Relaxed crystal structures

HoCoIn5 (P4/mmm), relaxed in PBE:
{"group": "P4/mmm", "cell": {"a": 4.581, "c": 7.503}, "sites": [["Ho", "1a", 0, 0, 0], ["Co", "1b", 0, 0, 0.5], ["In", "1c", 0.5, 0.5, 0], ["In", "4i", 0, 0.5, 0.3063]]}

HoCoGa5 (P4/mmm), relaxed in PBE:
{"group": "P4/mmm", "cell": {"a": 4.218, "c": 6.809}, "sites": [["Ho", "1a", 0, 0, 0], ["Co", "1b", 0, 0, 0.5], ["Ga", "1c", 0.5, 0.5, 0], ["Ga", "4i", 0, 0.5, 0.3106]]}

LuCoGa5 (P4/mmm), relaxed in PBE:
{"group": "P4/mmm", "cell": {"a": 4.194, "c": 6.752}, "sites": [["Lu", "1a", 0, 0, 0], ["Co", "1b", 0, 0, 0.5], ["Ga", "1c", 0.5, 0.5, 0], ["Ga", "4i", 0, 0.5, 0.3082]]}

Pt5InAs (P4/mmm), relaxed in PBE:
{"group": "P4/mmm", "cell": {"a": 3.999, "c": 7.474}, "sites": [["In", "1a", 0, 0, 0], ["As", "1b", 0, 0, 0.5], ["Pt", "1c", 0.5, 0.5, 0], ["Pt", "4i", 0, 0.5, 0.285]]}

Pt5InAs (P4/mmm), relaxed in PBE:
{"group": "P4/mmm", "cell": {"a": 4.058, "c": 7.154}, "sites": [["Pt", "1a", 0, 0, 0], ["As", "1b", 0, 0, 0.5], ["In", "1c", 0.5, 0.5, 0], ["Pt", "4i", 0, 0.5, 0.2858]]}

LaPt5As (P4/mmm), relaxed in PBE:
{"group": "P4/mmm", "cell": {"a": 4.167, "c": 7.391}, "sites": [["Pt", "1a", 0, 0, 0], ["As", "1b", 0, 0, 0.5], ["La", "1c", 0.5, 0.5, 0], ["Pt", "4i", 0, 0.5, 0.2967]]}

Ni3Al4 (P4/mmm), relaxed in PBE:
{"group": "P4/mmm", "cell": {"a": 4.058, "c": 5.721}, "sites": [["Ni", "1a", 0, 0, 0], ["Ni", "1b", 0, 0, 0.5], ["Ni", "1c", 0.5, 0.5, 0], ["Al", "4i", 0, 0.5, 0.2585]]}

Co2PtAl4 (P4/mmm), relaxed in PBE:
{"group": "P4/mmm", "cell": {"a": 4.068, "c": 5.997}, "sites": [["Co", "1a", 0, 0, 0], ["Pt", "1b", 0, 0, 0.5], ["Co", "1c", 0.5, 0.5, 0], ["Al", "4i", 0, 0.5, 0.2391]]}

LiCoPtAl4 (P4/mmm), relaxed in PBE:
{"group": "P4/mmm", "cell": {"a": 4.168, "c": 5.932}, "sites": [["Li", "1a", 0, 0, 0], ["Pt", "1b", 0, 0, 0.5], ["Co", "1c", 0.5, 0.5, 0], ["Al", "4i", 0, 0.5, 0.2446]]}

SmPd5As (P4/mmm), relaxed in PBE:
{"group": "P4/mmm", "cell": {"a": 4.138, "c": 7.216}, "sites": [["Pd", "1a", 0, 0, 0], ["As", "1b", 0, 0, 0.5], ["Sm", "1c", 0.5, 0.5, 0], ["Pd", "4i", 0, 0.5, 0.2952]]}

SmPd5Al (P4/mmm), relaxed in PBE:
{"group": "P4/mmm", "cell": {"a": 4.136, "c": 7.163}, "sites": [["Pd", "1a", 0, 0, 0], ["Al", "1b", 0, 0, 0.5], ["Sm", "1c", 0.5, 0.5, 0], ["Pd", "4i", 0, 0.5, 0.2963]]}

SmPd5Si (P4/mmm), relaxed in PBE:
{"group": "P4/mmm", "cell": {"a": 4.066, "c": 7.2}, "sites": [["Pd", "1a", 0, 0, 0], ["Si", "1b", 0, 0, 0.5], ["Sm", "1c", 0.5, 0.5, 0], ["Pd", "4i", 0, 0.5, 0.3037]]}

SmPd5Ge (P4/mmm), relaxed in PBE:
{"group": "P4/mmm", "cell": {"a": 4.114, "c": 7.249}, "sites": [["Pd", "1a", 0, 0, 0], ["Ge", "1b", 0, 0, 0.5], ["Sm", "1c", 0.5, 0.5, 0], ["Pd", "4i", 0, 0.5, 0.2965]]}
